Relaxed structures from a DFT study of Sc on Ir's site at the 1/2⟨110⟩ edge dislocation in Ir (Fm-3m)

They can include metastable forms and reference structures, such as a clean host or a free molecule. Learned potentials proposed many of the starting structures, and made any amorphous part.

The defect in the dipole's cell (Ir743Sc), relaxed in PBEsol with the first 508 atoms held:
744
Lattice="42.242 0 0 0.0701 26.5451 2.3458 0 0 9.383" pbc="T T T"
Ir 19.674 1.133 0.743
Ir 2.668 1.22 0.73
Ir 16.853 1.278 0.72
Ir 5.489 1.352 0.706
Ir 8.315 1.439 0.677
Ir 11.181 1.449 0.669
Ir 14.026 1.4 0.69
Ir 28.224 7.383 0.734
Ir 30.926 7.353 0.733
Ir 33.63 7.372 0.733
Ir 36.332 7.435 0.734
Ir 25.526 7.457 0.736
Ir 39.026 7.532 0.736
Ir 22.84 7.565 0.741
Ir 41.702 7.654 0.747
Ir 25.286 0.861 0.784
Ir 22.484 0.992 0.763
Ir 20.177 7.7 0.76
Ir 2.107 7.796 0.775
Ir 17.555 7.863 0.803
Ir 4.707 7.96 0.83
Ir 7.276 8.044 0.896
Ir 9.841 8.022 0.949
Ir 12.414 8.031 0.931
Ir 14.977 8.009 0.867
Ir 6.8 3.602 1.431
Ir 9.733 3.622 1.377
Ir 12.665 3.618 1.392
Ir 26.747 3.003 1.547
Ir 23.969 3.109 1.533
Ir 21.181 3.238 1.515
Ir 40.616 3.198 1.523
Ir 1.162 3.329 1.503
Ir 18.383 3.382 1.49
Ir 3.962 3.468 1.474
Ir 15.565 3.534 1.456
Ir 26.924 9.634 1.507
Ir 29.598 9.582 1.502
Ir 32.273 9.576 1.502
Ir 34.949 9.616 1.505
Ir 24.257 9.728 1.515
Ir 37.622 9.698 1.511
Ir 40.283 9.813 1.522
Ir 0.686 9.95 1.541
Ir 21.604 9.854 1.529
Ir 21.813 16.566 1.547
Ir 18.97 10.005 1.554
Ir 3.313 10.1 1.57
Ir 5.931 10.223 1.606
Ir 13.737 10.248 1.623
Ir 16.351 10.158 1.589
Ir 8.541 10.271 1.633
Ir 11.137 10.272 1.638
Ir 19.172 16.71 1.567
Ir 3.149 16.787 1.577
Ir 16.514 16.827 1.579
Ir 5.818 16.881 1.584
Ir 8.494 16.936 1.588
Ir 11.169 16.945 1.59
Ir 13.844 16.908 1.586
Ir 8.284 5.759 2.011
Ir 11.192 5.761 1.983
Ir 14.15 5.728 2.069
Ir 17.116 5.632 2.23
Ir 5.264 5.703 2.182
Ir 30.916 5.138 2.314
Ir 25.435 5.249 2.306
Ir 28.178 5.171 2.312
Ir 33.652 5.159 2.313
Ir 36.393 5.227 2.308
Ir 39.138 5.327 2.3
Ir 22.684 5.359 2.296
Ir 41.892 5.447 2.288
Ir 19.923 5.49 2.277
Ir 2.424 5.579 2.26
Ir 25.635 11.898 2.285
Ir 22.99 12.017 2.301
Ir 41.544 12.115 2.315
Ir 20.355 12.164 2.323
Ir 1.937 12.261 2.339
Ir 23.235 18.714 2.306
Ir 20.597 18.867 2.339
Ir 21.048 25.434 2.341
Ir 1.424 25.523 2.329
Ir 4.221 25.648 2.309
Ir 18.241 25.573 2.321
Ir 7.017 25.749 2.291
Ir 15.44 25.696 2.301
Ir 9.823 25.798 2.282
Ir 12.638 25.779 2.285
Ir 17.726 12.317 2.352
Ir 4.569 12.395 2.368
Ir 15.094 12.433 2.383
Ir 7.204 12.476 2.398
Ir 9.835 12.503 2.415
Ir 12.462 12.49 2.409
Ir 17.926 18.993 2.353
Ir 4.428 19.056 2.357
Ir 7.128 19.131 2.358
Ir 15.235 19.091 2.356
Ir 9.832 19.166 2.358
Ir 12.534 19.152 2.358
Ir 23.864 25.29 2.364
Ir 6.901 1.404 3.036
Ir 12.611 1.437 3.022
Ir 9.741 1.451 3.015
Ir 23.885 0.924 3.119
Ir 21.08 1.062 3.099
Ir 1.263 1.153 3.086
Ir 18.266 1.205 3.077
Ir 4.078 1.289 3.065
Ir 15.44 1.345 3.052
Ir 26.874 7.415 3.08
Ir 29.575 7.362 3.079
Ir 32.278 7.357 3.079
Ir 34.981 7.399 3.079
Ir 24.181 7.507 3.083
Ir 37.68 7.48 3.08
Ir 21.505 7.63 3.094
Ir 40.367 7.59 3.086
Ir 0.788 7.722 3.104
Ir 18.86 7.777 3.123
Ir 3.413 7.877 3.145
Ir 24.372 14.179 3.08
Ir 21.742 14.33 3.109
Ir 0.554 14.429 3.126
Ir 19.109 14.479 3.132
Ir 3.196 14.561 3.144
Ir 16.465 14.604 3.149
Ir 19.435 21.139 3.143
Ir 2.979 21.211 3.135
Ir 5.723 21.307 3.128
Ir 13.938 21.339 3.125
Ir 16.682 21.254 3.132
Ir 8.463 21.368 3.123
Ir 11.2 21.38 3.123
Ir 16.264 7.949 3.179
Ir 5.994 8.019 3.209
Ir 13.695 8.034 3.247
Ir 5.849 14.661 3.157
Ir 8.505 14.715 3.168
Ir 11.159 14.723 3.171
Ir 13.813 14.687 3.163
Ir 22.2 21.005 3.166
Ir 8.557 8.041 3.273
Ir 11.129 8.018 3.297
Ir 8.262 3.624 3.741
Ir 11.193 3.619 3.722
Ir 19.783 3.308 3.849
Ir 2.56 3.398 3.836
Ir 5.374 3.54 3.803
Ir 16.979 3.456 3.82
Ir 14.134 3.597 3.773
Ir 28.261 9.602 3.85
Ir 30.936 9.573 3.847
Ir 33.611 9.59 3.849
Ir 25.36 3.052 3.886
Ir 22.576 3.172 3.871
Ir 42.009 3.262 3.859
Ir 25.59 9.676 3.856
Ir 36.286 9.652 3.853
Ir 22.928 9.787 3.867
Ir 38.954 9.752 3.861
Ir 20.285 9.927 3.886
Ir 41.608 9.879 3.876
Ir 2.001 10.024 3.9
Ir 17.659 10.085 3.916
Ir 4.623 10.17 3.934
Ir 23.126 16.487 3.878
Ir 20.495 16.641 3.904
Ir 1.818 16.728 3.917
Ir 4.482 16.838 3.927
Ir 17.845 16.773 3.92
Ir 7.156 16.914 3.933
Ir 9.832 16.946 3.935
Ir 12.507 16.933 3.934
Ir 15.18 16.873 3.929
Ir 20.944 23.258 3.926
Ir 18.154 23.39 3.906
Ir 4.286 23.459 3.897
Ir 7.058 23.548 3.886
Ir 15.374 23.501 3.892
Ir 9.83 23.593 3.882
Ir 12.601 23.575 3.884
Ir 15.043 10.213 3.953
Ir 7.238 10.257 3.968
Ir 9.84 10.274 3.984
Ir 12.435 10.265 3.979
Ir 9.744 5.763 4.33
Ir 6.777 5.737 4.43
Ir 12.648 5.752 4.35
Ir 15.676 5.691 4.517
Ir 24.061 5.301 4.647
Ir 37.765 5.274 4.65
Ir 21.305 5.423 4.634
Ir 40.514 5.385 4.641
Ir 1.031 5.513 4.623
Ir 3.833 5.646 4.58
Ir 18.526 5.561 4.604
Ir 26.962 11.855 4.624
Ir 24.311 11.953 4.638
Ir 5.619 25.703 4.646
Ir 14.04 25.745 4.637
Ir 8.418 25.781 4.63
Ir 11.232 25.798 4.628
Ir 29.547 5.148 4.66
Ir 32.284 5.142 4.66
Ir 26.807 5.205 4.655
Ir 35.022 5.188 4.657
Ir 21.671 12.089 4.657
Ir 0.62 12.187 4.672
Ir 19.04 12.241 4.683
Ir 3.253 12.332 4.699
Ir 5.886 12.443 4.729
Ir 16.41 12.382 4.713
Ir 13.778 12.468 4.744
Ir 21.922 18.794 4.672
Ir 19.265 18.933 4.693
Ir 3.081 19.006 4.701
Ir 16.582 19.046 4.701
Ir 5.777 19.098 4.703
Ir 13.885 19.127 4.703
Ir 8.48 19.154 4.704
Ir 11.183 19.165 4.704
Ir 22.454 25.363 4.698
Ir 19.644 25.504 4.677
Ir 2.823 25.587 4.665
Ir 16.84 25.638 4.656
Ir 8.52 12.495 4.755
Ir 11.148 12.501 4.761
Ir 19.675 1.132 5.434
Ir 2.668 1.22 5.422
Ir 16.853 1.279 5.411
Ir 5.489 1.353 5.398
Ir 8.315 1.439 5.369
Ir 11.181 1.449 5.36
Ir 14.027 1.4 5.381
Ir 28.224 7.383 5.425
Ir 30.926 7.353 5.424
Ir 33.63 7.372 5.425
Ir 36.332 7.435 5.425
Ir 25.526 7.457 5.427
Ir 39.026 7.532 5.428
Ir 22.84 7.565 5.433
Ir 41.702 7.653 5.439
Ir 23.057 14.252 5.441
Ir 25.286 0.861 5.475
Ir 22.484 0.992 5.455
Ir 20.177 7.7 5.451
Ir 2.107 7.796 5.467
Ir 17.555 7.863 5.494
Ir 4.706 7.96 5.521
Ir 20.427 14.406 5.467
Ir 1.874 14.498 5.481
Ir 17.789 14.546 5.487
Ir 4.521 14.617 5.497
Ir 7.177 14.694 5.509
Ir 9.832 14.725 5.517
Ir 12.485 14.711 5.514
Ir 15.139 14.652 5.502
Ir 20.814 21.075 5.497
Ir 18.057 21.2 5.483
Ir 4.352 21.263 5.477
Ir 7.094 21.343 5.471
Ir 15.309 21.3 5.474
Ir 9.832 21.38 5.468
Ir 12.568 21.366 5.469
Ir 7.276 8.044 5.588
Ir 9.841 8.022 5.641
Ir 12.414 8.031 5.622
Ir 14.977 8.009 5.559
Ir 15.564 3.534 6.148
Ir 6.8 3.602 6.122
Ir 9.733 3.622 6.068
Ir 12.665 3.618 6.084
Ir 26.747 3.003 6.238
Ir 23.969 3.109 6.225
Ir 21.181 3.238 6.207
Ir 40.616 3.198 6.214
Ir 1.162 3.329 6.194
Ir 18.384 3.381 6.181
Ir 3.962 3.468 6.166
Ir 26.924 9.634 6.198
Ir 29.598 9.582 6.194
Ir 32.273 9.576 6.193
Ir 34.949 9.616 6.197
Ir 24.257 9.728 6.206
Ir 37.622 9.698 6.203
Ir 40.283 9.813 6.213
Ir 0.686 9.95 6.232
Ir 21.604 9.854 6.221
Ir 18.97 10.005 6.245
Ir 21.813 16.566 6.238
Ir 2.897 23.403 6.249
Ir 16.763 23.449 6.244
Ir 5.673 23.508 6.236
Ir 13.988 23.544 6.232
Ir 8.444 23.577 6.229
Ir 11.215 23.592 6.228
Ir 3.313 10.1 6.262
Ir 5.931 10.223 6.298
Ir 13.737 10.248 6.314
Ir 16.351 10.158 6.28
Ir 8.541 10.271 6.324
Ir 11.137 10.272 6.33
Ir 19.172 16.71 6.259
Ir 3.149 16.787 6.269
Ir 16.514 16.827 6.271
Ir 5.818 16.881 6.276
Ir 8.494 16.936 6.28
Ir 11.169 16.945 6.281
Ir 13.844 16.908 6.277
Ir 22.343 23.187 6.283
Ir 19.548 23.326 6.261
Ir 8.284 5.759 6.702
Ir 11.192 5.761 6.675
Ir 14.15 5.728 6.76
Ir 17.116 5.632 6.922
Ir 5.264 5.703 6.873
Ir 30.916 5.138 7.006
Ir 25.435 5.249 6.998
Ir 28.178 5.17 7.004
Ir 33.652 5.159 7.005
Ir 36.393 5.227 7
Ir 39.138 5.327 6.992
Ir 22.684 5.359 6.987
Ir 41.892 5.447 6.98
Ir 19.923 5.49 6.968
Ir 2.424 5.579 6.952
Ir 25.635 11.898 6.976
Ir 22.99 12.017 6.993
Ir 41.544 12.115 7.006
Ir 20.355 12.164 7.015
Ir 1.936 12.261 7.031
Ir 17.726 12.317 7.043
Ir 23.235 18.714 6.997
Ir 20.597 18.867 7.031
Ir 17.926 18.993 7.044
Ir 4.428 19.056 7.048
Ir 7.128 19.131 7.049
Ir 15.235 19.091 7.048
Ir 9.832 19.166 7.05
Ir 12.534 19.152 7.049
Ir 21.048 25.434 7.033
Ir 1.424 25.523 7.02
Ir 4.221 25.648 7.001
Ir 18.241 25.573 7.013
Ir 7.017 25.749 6.983
Ir 15.441 25.696 6.992
Ir 9.823 25.798 6.973
Ir 12.638 25.779 6.977
Ir 4.569 12.395 7.059
Ir 15.094 12.433 7.075
Ir 7.204 12.476 7.089
Ir 9.835 12.503 7.106
Ir 12.462 12.49 7.101
Ir 23.864 25.29 7.055
Ir 15.44 1.345 7.743
Ir 6.901 1.405 7.728
Ir 12.611 1.437 7.714
Ir 9.741 1.451 7.706
Ir 23.885 0.924 7.811
Ir 21.08 1.062 7.791
Ir 1.264 1.153 7.778
Ir 18.266 1.205 7.769
Ir 4.078 1.289 7.756
Ir 26.874 7.415 7.772
Ir 29.575 7.362 7.77
Ir 32.278 7.357 7.77
Ir 34.981 7.399 7.771
Ir 24.181 7.507 7.775
Ir 37.68 7.48 7.772
Ir 21.505 7.63 7.786
Ir 40.367 7.59 7.777
Ir 0.788 7.722 7.796
Ir 18.86 7.777 7.815
Ir 3.413 7.877 7.837
Ir 24.372 14.179 7.771
Ir 21.742 14.33 7.801
Ir 0.554 14.429 7.817
Ir 19.109 14.479 7.824
Ir 3.196 14.561 7.835
Ir 16.465 14.604 7.841
Ir 5.849 14.661 7.849
Ir 19.435 21.139 7.835
Ir 2.979 21.211 7.827
Ir 5.723 21.307 7.819
Ir 13.938 21.339 7.817
Ir 16.682 21.254 7.824
Ir 8.463 21.368 7.815
Ir 11.2 21.38 7.814
Ir 16.264 7.949 7.87
Ir 5.994 8.019 7.9
Ir 13.695 8.034 7.938
Ir 8.505 14.715 7.86
Ir 11.159 14.723 7.863
Ir 13.813 14.687 7.855
Ir 22.2 21.005 7.857
Ir 8.558 8.041 7.964
Ir 11.129 8.018 7.988
Ir 8.262 3.625 8.433
Ir 11.194 3.619 8.413
Ir 19.783 3.308 8.541
Ir 2.56 3.398 8.527
Ir 5.374 3.54 8.494
Ir 16.979 3.456 8.511
Ir 14.134 3.597 8.465
Ir 28.261 9.602 8.542
Ir 30.935 9.573 8.539
Ir 33.611 9.59 8.54
Ir 25.59 9.676 8.547
Ir 36.286 9.652 8.545
Ir 25.359 3.052 8.578
Ir 22.576 3.172 8.562
Ir 42.009 3.262 8.551
Ir 22.928 9.787 8.558
Ir 38.954 9.752 8.553
Ir 20.285 9.927 8.577
Ir 41.608 9.879 8.567
Ir 2.001 10.024 8.591
Ir 17.659 10.085 8.608
Ir 4.623 10.17 8.625
Ir 15.043 10.213 8.644
Ir 23.126 16.487 8.569
Ir 20.495 16.641 8.596
Ir 1.818 16.728 8.609
Ir 4.482 16.838 8.619
Ir 17.845 16.773 8.612
Ir 7.156 16.914 8.624
Ir 9.832 16.946 8.627
Ir 12.507 16.933 8.625
Ir 15.18 16.873 8.62
Ir 20.944 23.258 8.617
Ir 18.154 23.39 8.598
Ir 4.286 23.459 8.588
Ir 7.058 23.548 8.577
Ir 15.374 23.501 8.583
Ir 9.83 23.593 8.574
Ir 12.601 23.575 8.575
Ir 7.238 10.257 8.659
Ir 9.84 10.274 8.675
Ir 12.435 10.265 8.671
Ir 9.744 5.764 9.022
Ir 12.648 5.752 9.041
Ir 6.776 5.737 9.122
Ir 15.676 5.691 9.209
Ir 26.807 5.205 9.347
Ir 35.022 5.188 9.348
Ir 24.061 5.301 9.339
Ir 37.765 5.274 9.342
Ir 21.305 5.423 9.326
Ir 40.515 5.385 9.332
Ir 1.031 5.513 9.315
Ir 3.833 5.646 9.271
Ir 18.526 5.561 9.295
Ir 26.962 11.855 9.315
Ir 24.311 11.953 9.33
Ir 21.671 12.089 9.349
Ir 16.84 25.638 9.348
Ir 5.619 25.703 9.337
Ir 14.04 25.745 9.329
Ir 8.418 25.781 9.322
Ir 11.232 25.798 9.319
Ir 29.547 5.148 9.351
Ir 32.284 5.142 9.352
Ir 0.62 12.187 9.363
Ir 19.04 12.241 9.374
Ir 3.253 12.332 9.39
Ir 5.886 12.443 9.421
Ir 16.41 12.382 9.404
Ir 8.52 12.495 9.446
Ir 13.777 12.468 9.436
Ir 21.922 18.794 9.363
Ir 19.265 18.933 9.385
Ir 3.081 19.006 9.393
Ir 16.582 19.046 9.392
Ir 5.777 19.098 9.395
Ir 13.885 19.127 9.395
Ir 8.48 19.154 9.395
Ir 11.183 19.165 9.395
Ir 22.454 25.363 9.389
Ir 19.644 25.504 9.369
Ir 2.823 25.587 9.356
Ir 11.148 12.501 9.452
Ir 23.057 14.252 10.132
Ir 20.427 14.406 10.159
Ir 1.874 14.498 10.172
Ir 17.789 14.546 10.179
Ir 4.521 14.617 10.188
Ir 7.177 14.694 10.201
Ir 9.832 14.725 10.209
Ir 12.485 14.711 10.206
Ir 15.139 14.652 10.194
Ir 20.814 21.075 10.189
Ir 18.057 21.2 10.175
Ir 4.352 21.263 10.168
Ir 7.094 21.343 10.162
Ir 15.309 21.3 10.166
Ir 9.832 21.38 10.16
Ir 12.568 21.366 10.161
Ir 2.897 23.403 10.941
Ir 16.763 23.449 10.936
Ir 5.673 23.508 10.928
Ir 13.988 23.544 10.924
Ir 8.444 23.577 10.92
Ir 11.215 23.592 10.92
Ir 22.343 23.187 10.975
Ir 19.548 23.326 10.952
Ir 42.106 1.089 0.749
Ir 30.903 0.711 0.799
Ir 33.708 0.732 0.793
Ir 28.084 0.765 0.797
Ir 36.503 0.836 0.776
Ir 39.305 0.959 0.762
Ir 35.06 2.981 1.546
Ir 37.835 3.081 1.534
Ir 29.653 16.248 1.461
Ir 32.242 16.203 1.461
Ir 27.049 16.29 1.482
Ir 34.858 16.261 1.484
Ir 24.435 16.41 1.515
Ir 37.47 16.378 1.52
Ir 40.093 16.526 1.548
Ir 29.523 2.936 1.55
Ir 32.292 2.925 1.552
Ir 0.491 16.664 1.566
Ir 33.505 18.436 2.149
Ir 30.96 18.496 2.146
Ir 28.389 18.473 2.188
Ir 28.288 11.823 2.274
Ir 30.941 11.79 2.267
Ir 33.598 11.806 2.273
Ir 36.254 11.873 2.285
Ir 38.905 11.978 2.298
Ir 25.824 18.548 2.251
Ir 36.058 18.537 2.272
Ir 38.665 18.686 2.318
Ir 41.308 18.823 2.341
Ir 40.871 25.396 2.344
Ir 1.737 18.949 2.354
Ir 32.404 25.045 2.407
Ir 29.514 25.076 2.408
Ir 35.227 25.12 2.373
Ir 26.68 25.162 2.393
Ir 38.061 25.262 2.358
Ir 29.633 14.021 3.029
Ir 32.26 14.006 3.032
Ir 29.494 0.73 3.148
Ir 32.31 0.709 3.141
Ir 26.682 0.811 3.137
Ir 35.103 0.778 3.131
Ir 37.901 0.892 3.115
Ir 40.707 1.024 3.103
Ir 27.002 14.071 3.051
Ir 34.894 14.054 3.052
Ir 37.531 14.144 3.079
Ir 40.161 14.286 3.105
Ir 0.239 21.096 3.143
Ir 36.971 20.841 3.178
Ir 25.023 20.871 3.225
Ir 39.759 20.968 3.155
Sc 33.895 20.717 3.433
Ir 27.92 20.781 3.366
Ir 30.899 20.752 3.443
Ir 30.956 16.241 3.802
Ir 25.744 16.341 3.844
Ir 28.355 16.261 3.814
Ir 33.545 16.253 3.813
Ir 36.163 16.302 3.843
Ir 30.908 2.921 3.897
Ir 33.675 2.943 3.897
Ir 28.137 2.962 3.895
Ir 36.448 3.027 3.887
Ir 39.223 3.136 3.874
Ir 38.779 16.455 3.881
Ir 41.41 16.596 3.903
Ir 38.184 23.087 3.941
Ir 40.976 23.223 3.925
Ir 1.514 23.344 3.909
Ir 29.449 22.892 4.029
Ir 35.384 22.941 3.967
Ir 26.554 22.979 3.993
Ir 23.739 23.114 3.951
Ir 32.367 22.89 4.064
Ir 29.673 18.475 4.499
Ir 32.245 18.546 4.499
Ir 29.615 11.8 4.615
Ir 32.269 11.793 4.614
Ir 34.926 11.832 4.624
Ir 37.581 11.921 4.637
Ir 34.816 18.417 4.609
Ir 27.11 18.498 4.565
Ir 24.535 18.627 4.626
Ir 37.36 18.623 4.631
Ir 40.225 12.046 4.652
Ir 39.986 18.755 4.677
Ir 0.401 18.888 4.696
Ir 28.094 25.113 4.748
Ir 33.826 25.058 4.736
Ir 25.268 25.225 4.723
Ir 36.671 25.21 4.722
Ir 39.472 25.332 4.697
Ir 42.272 25.462 4.682
Ir 30.911 25.081 4.772
Ir 42.107 1.089 5.441
Ir 28.319 14.039 5.383
Ir 30.947 14.011 5.371
Ir 33.576 14.022 5.383
Ir 25.687 14.118 5.411
Ir 36.212 14.086 5.412
Ir 38.845 14.218 5.438
Ir 30.907 0.706 5.492
Ir 33.707 0.727 5.487
Ir 28.079 0.77 5.494
Ir 36.502 0.829 5.469
Ir 39.306 0.959 5.457
Ir 41.478 14.358 5.461
Ir 23.596 20.934 5.53
Ir 38.367 20.909 5.514
Ir 41.115 21.034 5.494
Ir 1.617 21.155 5.484
Ir 35.634 20.727 5.575
Ir 26.478 20.819 5.642
Ir 29.449 20.754 5.774
Ir 32.266 20.756 5.866
Ir 29.526 2.933 6.241
Ir 32.293 2.927 6.242
Ir 35.059 2.981 6.235
Ir 37.834 3.079 6.226
Ir 29.657 16.245 6.15
Ir 32.25 16.24 6.152
Ir 34.852 16.242 6.19
Ir 27.05 16.29 6.173
Ir 24.436 16.409 6.207
Ir 37.47 16.378 6.21
Ir 40.094 16.524 6.239
Ir 0.491 16.664 6.258
Ir 33.958 22.805 6.313
Ir 25.141 23.04 6.314
Ir 36.777 23.013 6.304
Ir 39.584 23.156 6.277
Ir 0.127 23.283 6.262
Ir 28.003 22.923 6.359
Ir 30.864 22.909 6.398
Ir 30.954 18.498 6.839
Ir 25.824 18.548 6.942
Ir 28.388 18.472 6.879
Ir 33.515 18.476 6.863
Ir 28.288 11.821 6.965
Ir 30.942 11.791 6.958
Ir 33.597 11.806 6.965
Ir 36.254 11.871 6.976
Ir 38.904 11.98 6.989
Ir 36.079 18.514 6.954
Ir 38.672 18.681 7.01
Ir 41.311 18.823 7.033
Ir 1.738 18.949 7.046
Ir 40.872 25.396 7.034
Ir 32.403 25.027 7.081
Ir 29.5 25.091 7.118
Ir 35.23 25.112 7.061
Ir 26.682 25.161 7.079
Ir 38.072 25.264 7.056
Ir 29.634 14.02 7.719
Ir 32.261 14.012 7.719
Ir 34.894 14.048 7.743
Ir 27.003 14.071 7.742
Ir 29.494 0.729 7.84
Ir 32.305 0.715 7.837
Ir 26.681 0.813 7.831
Ir 35.107 0.778 7.823
Ir 37.903 0.894 7.808
Ir 40.705 1.023 7.794
Ir 37.529 14.148 7.772
Ir 40.161 14.287 7.796
Ir 39.744 20.969 7.846
Ir 0.24 21.096 7.833
Ir 36.995 20.829 7.88
Ir 25.017 20.868 7.912
Ir 33.885 20.745 8.106
Ir 27.972 20.782 8.075
Ir 30.82 20.756 8.151
Ir 30.952 16.239 8.496
Ir 33.546 16.242 8.51
Ir 25.743 16.341 8.535
Ir 28.354 16.258 8.504
Ir 36.161 16.308 8.544
Ir 30.909 2.923 8.588
Ir 33.676 2.946 8.587
Ir 28.136 2.964 8.586
Ir 36.446 3.027 8.577
Ir 39.225 3.139 8.565
Ir 38.78 16.452 8.573
Ir 41.41 16.597 8.596
Ir 23.739 23.114 8.643
Ir 38.187 23.09 8.639
Ir 40.975 23.22 8.616
Ir 1.513 23.344 8.601
Ir 29.431 22.916 8.749
Ir 32.4 22.852 8.732
Ir 35.358 22.913 8.653
Ir 26.562 22.973 8.677
Ir 29.668 18.475 9.203
Ir 32.237 18.496 9.186
Ir 29.616 11.802 9.306
Ir 32.269 11.794 9.305
Ir 34.926 11.831 9.315
Ir 37.581 11.921 9.327
Ir 40.225 12.048 9.344
Ir 27.108 18.494 9.256
Ir 34.798 18.465 9.258
Ir 24.535 18.628 9.318
Ir 37.364 18.602 9.334
Ir 39.983 18.756 9.371
Ir 0.4 18.888 9.388
Ir 28.087 25.12 9.445
Ir 30.962 25.052 9.449
Ir 33.809 25.082 9.408
Ir 25.272 25.222 9.413
Ir 36.642 25.185 9.401
Ir 39.471 25.331 9.39
Ir 42.27 25.461 9.373
Ir 28.319 14.038 10.075
Ir 30.947 14.012 10.065
Ir 33.579 14.019 10.074
Ir 25.687 14.118 10.103
Ir 36.214 14.084 10.105
Ir 38.845 14.217 10.131
Ir 41.478 14.359 10.153
Ir 23.598 20.935 10.224
Ir 38.335 20.908 10.21
Ir 41.108 21.033 10.182
Ir 1.613 21.155 10.175
Ir 26.461 20.816 10.317
Ir 35.541 20.769 10.259
Ir 32.337 20.743 10.479
Ir 29.456 20.762 10.483
Ir 33.922 22.859 11.026
Ir 25.143 23.043 11.004
Ir 36.757 23.012 11
Ir 39.581 23.154 10.972
Ir 0.124 23.283 10.953
Ir 27.981 22.92 11.058
Ir 30.95 22.886 11.104
